Relaxed structures: amorphous Al57Hf15Ti15Si13 oxide

A learned potential made each cell by melting and quenching, and DFT then relaxed it at 0 K.

A cell of the glass, with its volume free (Al22Hf5O65Si5Ti6), relaxed in r2SCAN+rVV10:
103
Lattice="10.7678 0 0 0 10.7678 0 0 0 10.7678" pbc="T T T"
O 0.679 10.125 0.317
O 3.321 0.787 0.43
Si 7.289 9.728 0.387
O 8.953 9.739 0.418
O 6.977 0.591 0.505
O 8.657 5.639 0.485
Al 10.467 8.675 0.931
O 1.145 3.161 0.962
Ti 2.079 4.797 1.025
O 7.555 3.105 1.066
Al 6.079 4.245 1.129
O 4.94 2.87 1.219
Al 2.889 8.138 1.206
O 3.344 6.419 1.299
O 0.269 5.535 1.35
O 9.684 1.456 1.508
O 6.61 9.034 1.634
O 1.229 8.111 1.721
Al 3.186 0.368 2.232
Ti 9.358 6.11 2.163
O 9.481 7.866 2.2
Al 0.457 2.165 2.254
O 3.766 9.361 2.268
Al 8.476 2.38 2.529
O 3.066 4.272 2.617
O 1.644 1.016 2.687
O 5.592 4.747 2.773
Al 5.402 8.835 2.827
Al 4.38 3.049 2.936
Al 4.023 5.875 2.924
O 4.411 1.208 3.164
O 9.963 3.138 3.197
O 8.156 5.284 3.239
O 5.37 7.124 3.242
Al 0.905 7.517 3.333
O 7.312 1.774 3.642
O 10.706 6.101 3.749
O 2.565 6.943 3.703
Al 6.686 5.995 3.957
O 0.449 8.934 4.161
O 6.068 9.686 4.301
Ti 10.294 4.515 4.517
O 4.799 3.008 4.718
Hf 5.807 1.218 4.794
O 4.11 5.536 4.939
O 7.473 7.347 4.927
O 8.671 9.735 4.904
O 0.997 3.701 5.087
Si 3.068 6.756 5.249
Si 7.307 8.918 5.152
Si 10.194 9.24 5.319
O 6.635 5.105 5.556
O 3.788 8.089 5.71
Al 5.097 4.351 5.784
O 9.394 4.834 5.989
O 4.32 0.136 6.113
O 0.057 10.524 6.114
O 1.905 6.196 6.167
O 10.037 8.032 6.358
Al 4.798 9.262 6.408
O 6.368 1.857 6.606
Al 1.039 2.999 6.636
O 6.591 9.125 6.632
O 1.95 1.528 6.762
Hf 7.97 5.805 6.997
Al 3.325 0.711 7.429
O 10.291 2.234 7.358
O 4.889 4.083 7.546
Ti 0.482 0.544 7.608
Al 5.604 2.491 8.001
O 1.595 3.886 8.003
O 6.008 6.527 7.986
O 7.87 4.205 8.135
Hf 1.537 5.94 8.08
O 8.147 7.576 8.099
O 4.65 8.891 8.128
O 10.268 6.039 8.326
O 1.379 7.984 8.267
Al 6.472 8.294 8.314
Hf 10.065 8.175 8.367
O 2.319 10.347 8.386
Al 9.189 3.134 8.471
O 4.167 1.625 8.638
Al 3.052 8.427 8.747
O 10.086 10.257 8.662
O 3.446 6.561 8.78
Ti 4.917 5.468 8.928
O 0.988 1.424 9.603
O 8.503 1.823 9.557
O 6.026 2.572 9.739
O 10.273 3.748 9.708
O 6.794 9.202 9.746
Al 1.311 3.283 9.755
O 1.426 5.363 10.078
Al 2.167 10.613 10.206
O 3.076 3.608 10.258
Ti 10.202 5.628 10.322
O 10.312 7.583 10.316
O 2.96 8.942 10.427
Hf 10.019 0.602 10.486
Al 4.162 2.226 10.482
O 5.677 5.244 10.525
Si 7.259 2.014 10.612

A cell of the glass, with its volume free (Al20Hf6O62Si5Ti5), relaxed in r2SCAN+rVV10:
98
Lattice="10.3308 0 0 0 10.3308 0 0 0 10.3308" pbc="T T T"
O 7.274 0.65 0.009
O 8.9 5.333 0.017
O 9.631 8.151 0.112
O 6.914 3.29 0.405
Hf 6.008 9.274 0.589
O 2.224 1.499 0.726
O 4.263 5.314 0.678
O 1.652 9.402 0.947
Al 2.188 7.739 0.963
O 3.944 7.804 1.108
O 0.91 4.006 1.152
Si 5.192 6.682 1.169
Ti 10.101 5.571 1.313
Al 3.855 1.002 1.388
O 4.361 2.641 1.445
Ti 5.536 3.864 1.58
Si 9.148 8.433 1.627
O 9.581 1.954 1.737
O 7.84 9.416 1.736
Hf 7.651 1.573 1.782
O 6.215 5.638 2.003
O 1.2 6.736 2.084
O 8.723 6.929 2.14
O 5.743 0.31 2.205
O 6.032 7.898 2.29
O 3.14 0.134 2.716
O 10.101 9.126 2.681
Al 1.336 9.903 2.663
Ti 0.369 2.939 2.799
O 9.648 4.615 2.781
O 6.747 2.993 2.887
Al 7.257 6.597 3.111
O 2.156 3.003 3.65
O 7.984 0.855 3.72
O 0.781 0.958 3.734
O 4.766 4.238 3.668
Hf 6.735 9.506 3.732
Al 1.303 6.95 3.834
O 1.992 8.562 3.844
Al 3.457 9.479 4.092
Al 6.355 3.899 4.339
O 7.525 5.192 4.257
O 9.882 3.034 4.469
O 2.382 5.745 4.47
O 10.1 6.48 4.549
O 7.53 7.776 4.457
Ti 3.221 4.231 4.614
Al 9.274 4.777 4.559
O 4.951 8.795 4.559
Ti 9.492 0.843 4.884
Al 1.932 1.682 5.029
O 3.017 0.294 5.335
O 9.162 9.52 5.357
O 6.457 10.292 5.706
O 6.274 3.121 5.948
Hf 9.11 7.612 5.884
O 2.841 2.947 5.996
O 4.547 5.201 6.209
O 0.77 0.826 6.348
O 8.677 1.75 6.322
O 9.137 4.949 6.297
Al 5.254 9.075 6.315
Al 6.95 1.519 6.367
O 3.284 7.828 6.395
O 0.544 8.126 6.774
Si 4.21 6.637 6.974
Hf 2.188 9.593 6.983
O 5.698 7.456 7.074
O 0.698 3.145 7.329
Al 5.496 4.097 7.327
O 4.301 9.882 7.509
Si 9.935 4.347 7.553
Al 9.956 1.616 7.733
Al 2.58 2.855 7.756
O 8.486 7.326 7.831
O 6.436 1.17 8.036
O 4.477 2.842 8.068
O 8.973 0.165 8.239
O 0.339 5.595 8.225
O 2.646 1.113 8.338
O 6.607 5.101 8.39
O 3.847 6.103 8.42
Al 4.523 1.021 8.507
O 8.883 3.418 8.459
Al 6.812 7.136 8.512
Hf 0.154 7.51 8.727
Si 7.517 0.172 8.818
O 1.47 9.185 8.81
O 6.8 9.042 8.929
O 2.349 3.82 9.265
O 0.392 1.574 9.411
Al 7.764 4.265 9.525
Al 2.975 5.401 9.718
Al 1.6 0.273 9.871
O 1.728 6.657 9.987
O 4.546 0.267 10.191
O 6.091 7.192 10.188
Al 1.332 2.805 10.299

A cell of the glass, with its volume free (Al22Hf6O65Si4Ti6), relaxed in r2SCAN+rVV10:
103
Lattice="10.5911 0 0 0 10.5911 0 0 0 10.5911" pbc="T T T"
O 2.836 5.387 0.006
O 9.362 4.46 0.184
O 9.751 9.632 0.26
Al 3.711 0.361 0.427
Al 1.529 1.804 0.393
Al 6.605 1.476 0.466
O 1.215 3.57 0.545
Al 8.612 5.975 0.674
O 7.404 8.889 0.912
O 5.335 0.318 1.052
O 6.409 3.032 1.098
O 10.4 1.626 1.198
Si 2.268 4.584 1.314
O 9.813 7.142 1.279
Al 9.972 3.345 1.43
O 2.346 0.634 1.514
Ti 5.9 4.627 1.571
O 7.292 5.725 1.707
O 4.559 6.326 1.736
Al 6.379 9.845 1.934
O 3.266 3.596 2.144
Hf 9.419 8.851 2.091
O 7.52 0.607 2.199
O 1.679 5.766 2.249
O 8.584 3.021 2.553
O 3.239 9.092 2.602
O 0.331 3.671 2.922
O 0.504 9.383 3.049
Hf 4.287 7.535 3.229
O 5.823 8.915 3.224
Si 8.115 1.692 3.27
Ti 2.05 10.217 3.323
O 5.737 4.122 3.364
Al 2.977 2.855 3.74
Al 0.918 5.15 3.67
O 8.448 8.284 3.803
O 9.479 0.95 3.922
O 1.734 1.557 3.898
Al 0.13 2.261 3.939
O 10.077 5.806 4.462
O 4.34 2.253 4.627
O 2.185 4.252 4.637
O 2.934 6.873 4.604
O 5.627 6.963 4.637
Al 6.806 8.324 4.647
O 7.294 1.888 4.677
Ti 5.8 3.292 4.885
O 2.566 9.751 5.241
O 9.918 2.982 5.347
O 7.377 4.551 5.511
Al 9.127 4.565 5.468
Al 3.226 5.342 5.527
Hf 9.446 7.553 5.529
O 6.468 9.708 5.644
O 4.826 4.755 5.717
Al 6.295 5.927 5.931
Hf 8.986 1.081 6.047
O 7.578 7.261 6.013
Al 2.514 7.902 6.027
O 9.341 9.631 5.994
O 0.745 8.043 6.128
Al 3.29 10.327 6.802
O 0.249 0.756 6.859
O 9.469 5.565 6.904
O 2.464 6.109 6.902
O 4.034 8.497 6.895
Al 0.269 9.54 7.053
Si 6.303 10.178 7.14
O 4.872 0.368 7.353
O 7.463 0.722 7.38
O 2.72 1.446 7.406
O 5.821 3.014 7.462
O 5.686 6.163 7.644
O 9.063 2.609 7.74
Al 1.063 1.883 7.939
O 1.968 9.452 7.912
O 0.879 3.656 8.18
Al 5.004 7.726 8.198
O 6.478 8.988 8.287
Ti 4.218 2.127 8.412
O 3.775 3.965 8.399
O 9.968 8.76 8.377
Ti 7.327 2.372 8.477
Al 5.657 4.602 8.534
Hf 9.527 4.547 8.585
Hf 2.115 5.226 8.656
O 7.476 4.219 8.839
O 3.309 7.227 9.057
O 0.315 6.087 9.164
Si 2.528 8.705 9.298
O 0.601 1.201 9.504
O 5.765 1.693 9.475
O 8.359 6.967 9.778
Ti 10.258 7.835 9.824
Al 7.09 8.209 9.901
O 3.649 9.657 9.883
O 5.487 7.591 9.973
O 8.13 1.376 10.09
O 3.204 1.798 10.051
O 5.358 4.991 10.243
O 1.364 8.321 10.309
Al 9.733 0.722 10.427
Al 4.339 6.402 10.573

A cell of the glass, with its volume free (Al20Hf5O62Si5Ti6), relaxed in r2SCAN+rVV10:
98
Lattice="10.4799 0 0 0 10.4799 0 0 0 10.4799" pbc="T T T"
O 9.944 9.955 0.106
Al 4.212 7.882 0.183
O 2.919 9.433 0.15
O 7.007 0.506 0.256
Al 1.377 6.107 0.293
O 8.012 3.544 0.511
Si 1.849 2.02 0.842
O 0.538 2.99 0.996
O 10.235 5.389 1.121
O 5.614 8.847 1.075
Ti 5.556 0.423 1.174
O 3.144 2.844 1.153
Al 4.629 3.716 1.286
O 8.807 8.113 1.38
O 5.697 2.31 1.782
O 2.085 5.417 1.842
O 1.557 0.794 1.906
O 3.488 7.676 1.866
Ti 2.608 9.36 1.906
Al 7.3 3.003 2.018
O 7.005 6.311 2.121
Al 0.649 4.502 2.44
Ti 6.711 7.967 2.356
O 1.044 8.569 2.415
O 4.657 5.003 2.559
O 3.893 10.337 2.691
Al 3.352 6.191 2.819
Ti 9.839 8.688 2.881
O 8.198 1.941 3.146
O 6.291 0.04 3.241
Al 0.728 1.201 3.411
O 9.824 0.029 3.452
O 7.106 4.046 3.461
O 0.529 2.951 3.587
Al 6.147 5.572 3.664
O 5.487 7.386 3.693
O 7.954 8.751 3.798
Ti 7.96 0.269 3.979
O 0.512 5.323 4.054
Al 4.75 10.382 4.209
O 10.031 7.632 4.308
O 2.937 6.787 4.497
Al 7.767 2.949 4.68
O 1.692 0.833 4.785
O 4.47 1.377 5.043
O 7.48 6.19 5.033
Al 0.446 3.915 5.104
O 5.061 5.38 5.2
Al 4.581 7.213 5.236
Al 8.519 7.607 5.235
O 7.872 1.228 5.528
Hf 1.076 6.815 5.51
O 4.603 9.12 5.458
O 9.265 3.558 5.751
O 1.262 8.817 5.764
O 6.914 3.529 6.156
Ti 1.389 0.003 6.322
O 1.406 4.573 6.392
O 9.609 6.491 6.445
O 8.014 8.699 6.513
Si 4.255 1.488 6.622
Al 5.231 4.305 6.566
Hf 8.146 5.216 6.694
O 10.373 0.949 6.926
O 5.135 7.356 7.004
O 4.317 2.979 7.111
O 5.379 0.518 7.332
O 2.904 0.811 7.321
Al 5.003 9.155 7.264
Hf 8.537 2.097 7.356
O 1.73 6.905 7.473
O 6.282 5.232 7.84
O 3.847 5.302 7.846
Al 2.081 5.212 7.891
Si 7.918 9.112 8.049
O 8.449 0.18 8.291
Si 5.065 6.289 8.285
O 3.645 8.985 8.391
O 1.284 9.638 8.383
O 6.379 9.287 8.515
O 6.947 2.263 8.633
O 8.461 4.431 8.588
Al 2.031 8.052 8.785
O 9.864 2.41 8.915
Al 6.228 0.645 9.017
Al 3.095 0.093 9.134
Hf 0.031 0.53 9.052
O 8.665 8.133 9.1
O 1.132 4.889 9.369
Al 6.887 3.837 9.517
O 5.346 6.984 9.666
O 1.841 1.304 9.837
O 4.651 0.701 9.932
O 2.792 6.917 9.967
Hf 9.843 4.067 10.124
O 0.461 7.558 10.14
O 5.415 4.183 10.303
Si 9.576 8.383 10.432

A cell of the glass, with its volume free (Al22Hf6O65Si5Ti5), relaxed in r2SCAN+rVV10:
103
Lattice="10.5697 0 0 0 10.5697 0 0 0 10.5697" pbc="T T T"
Al 6.669 6.115 0.178
O 6.962 2.102 0.32
O 6.114 7.78 0.261
Al 8.508 2.832 0.699
O 8.387 6.22 0.7
O 1.776 2.998 0.873
O 1.07 0.001 1.046
O 3.528 0.952 0.951
Hf 2.971 9.554 1.111
Hf 5.507 1.145 1.328
O 1.182 6.546 1.37
Al 4.98 4.631 1.592
O 3.766 7.645 1.556
O 9.907 8.28 1.568
O 5.101 9.745 1.763
Si 8.756 7.257 1.908
O 9.276 0.248 1.966
O 3.323 4.849 2.006
O 5.977 6.02 2.02
Al 5.509 7.968 2.043
Al 2.696 6.452 2.209
O 5.38 3.105 2.256
Al 0.11 9.7 2.332
O 8.34 2.963 2.436
Al 2.044 3.596 2.463
O 7.428 7.961 2.577
O 1.825 9.023 2.783
O 6.553 1.233 3.104
O 0.745 4.628 3.062
O 9.05 6.186 3.202
Ti 8.674 1.148 3.329
Al 6.723 3.051 3.492
O 2.703 2.688 3.773
O 2.588 6.646 3.938
Si 10.299 5.387 3.978
O 5.244 7.588 3.99
Hf 7.008 6.616 4.168
Al 1.371 8.056 4.241
O 10.391 9.082 4.162
O 10.219 1.342 4.256
O 6.711 4.645 4.298
O 7.777 10.286 4.385
O 4.406 0.204 4.861
O 7.928 2.346 4.921
O 0.303 6.639 4.946
Ti 6.161 0.707 5.028
O 5.514 2.643 5.122
Al 3.744 2.875 5.066
O 9.661 4.412 5.074
Al 8.935 9.247 5.163
Hf 3.98 6.758 5.409
O 8.088 7.73 5.546
O 2.588 8.501 5.516
O 4.001 4.636 5.736
Al 3.017 10.168 5.684
Al 10.464 1.028 5.924
Si 8.776 3.345 5.879
Al 6.106 4.313 6.082
O 6.06 6.213 6.096
O 1.564 0.617 6.175
O 9.386 10.336 6.515
O 6.56 0.27 6.7
Al 0.157 6.503 6.717
O 3.289 2.429 6.776
O 7.749 4.139 6.793
O 9.837 2.502 6.916
O 1.332 5.246 7.097
O 3.581 6.853 7.378
Ti 7.329 7.154 7.381
Al 3.714 4.021 7.465
O 9.21 6.268 7.549
O 0.698 8.076 7.506
O 3.321 10.122 7.466
Al 2.492 1.118 7.633
O 5.43 3.926 7.781
O 5.859 8.232 7.805
Hf 7.925 0.15 8.125
Hf 2.68 8.326 8.242
O 8.284 8.639 8.177
O 7.718 2.119 8.444
Al 9.977 8.624 8.634
Al 9.261 3.033 8.746
Si 1.399 4.892 8.672
O 2.648 3.878 8.878
O 7.242 6.237 9.003
O 10.451 4.453 9.083
O 1.821 1.289 9.231
O 9.953 10.303 9.152
Ti 6.198 3.155 9.402
Al 8.976 5.745 9.359
O 1.848 6.257 9.455
Ti 5.691 8.897 9.47
O 6.587 10.428 9.644
O 4.643 2.326 9.843
O 10.071 7.197 9.756
O 3.905 9.095 9.754
O 8.229 4.075 9.906
O 1.605 8.599 10.126
Al 0.337 0.761 10.238
O 9.788 2.122 10.244
Al 2.888 2.25 10.389
O 5.643 4.668 10.497
Si 0.947 7.167 10.518

A cell of the glass, with its volume free (Al22Hf5O65Si5Ti6), relaxed in r2SCAN+rVV10:
103
Lattice="10.5337 0 0 0 10.5337 0 0 0 10.5337" pbc="T T T"
O 2.415 2.588 0.097
O 5.836 7.937 0.099
Hf 6.128 9.839 0.147
Al 0.561 6.021 0.156
O 2.364 6.195 0.153
O 9.178 2.304 0.374
O 0.04 4.482 0.607
O 8.029 10.286 0.613
O 4.718 0.8 0.726
Al 2.06 10.269 0.752
O 0.347 0.065 0.93
O 5.174 3.421 0.977
O 2.873 8.793 1.174
Si 9.852 3.334 1.427
O 0.495 7.137 1.515
O 6.231 5.796 1.691
Al 2.124 2.661 1.78
Al 5.395 1.912 1.945
O 8.421 7.163 1.917
Ti 2.441 7.26 1.941
Al 4.653 4.715 2.147
O 2.273 0.855 2.188
O 7.08 1.729 2.187
O 0.454 2.516 2.264
O 6.166 9.716 2.307
Ti 7.694 0.123 2.615
O 8.905 3.96 2.58
O 3.114 3.749 2.667
Si 7.197 6.585 2.735
Al 9.879 7.828 2.659
O 3.861 6.251 2.753
O 9.543 9.548 2.781
Ti 0.134 0.502 2.89
O 4.49 1.684 3.416
O 1.712 7.753 3.531
O 9.23 1.308 3.589
Al 3.009 0.703 3.797
O 5.223 4.329 3.855
O 6.566 7.589 3.876
O 3.756 9.699 3.944
O 7.726 5.593 4.005
Si 8.612 4.208 4.123
Al 3.873 3.143 4.374
O 9.7 7.412 4.402
O 1.17 10.503 4.354
O 7.186 0.09 4.496
Al 4.431 5.912 4.584
Al 2.825 8.4 4.676
Hf 5.621 9.378 4.734
O 2.474 2.082 4.833
O 7.689 3.152 4.955
O 4.258 7.564 5.113
O 9.836 4.63 5.152
Al 8.521 1.189 5.277
O 3.183 4.763 5.317
Al 7.081 6.78 5.47
Al 6.165 3.928 5.706
O 5.784 5.671 5.795
O 4.94 2.666 5.864
Ti 9.997 6.664 5.928
O 9.466 10.217 5.879
O 10.069 2.093 5.956
Al 0.651 9.781 5.973
Al 1.308 1.901 6.106
O 2.108 8.787 6.182
O 6.732 8.319 6.329
O 1.107 6.063 6.356
O 4.745 10.334 6.375
Si 2.221 4.934 6.608
O 8.356 6.115 6.612
Al 10.025 3.662 6.669
O 7.523 1.056 6.837
O 1.331 3.562 6.881
O 1.551 0.459 7.054
O 10.222 8.268 7.12
O 6.602 3.858 7.435
Hf 5.673 1.594 7.464
Hf 8.614 10.049 7.701
Hf 3.161 9.679 7.826
O 2.984 5.384 7.951
Al 6.158 8.076 8.014
O 9.125 3.904 8.143
Al 7.689 5.113 8.12
O 4.385 7.977 8.264
O 4.418 2.832 8.739
O 6.985 6.678 8.673
Si 0.271 8.077 8.687
O 6.979 9.479 8.721
O 4.725 0.253 8.767
O 9.214 1.081 8.814
O 1.885 8.216 8.774
Ti 3.502 6.512 9.216
O 10.362 6.639 9.245
Al 8.41 2.651 9.312
O 9.921 9.32 9.297
O 6.72 2.109 9.36
O 2.469 0.121 9.617
Al 5.734 3.661 9.744
O 4.871 5.456 9.835
Ti 3.686 1.586 9.878
O 7.305 4.603 9.903
Al 9.535 0.274 10.383
Al 6.428 6.261 10.385
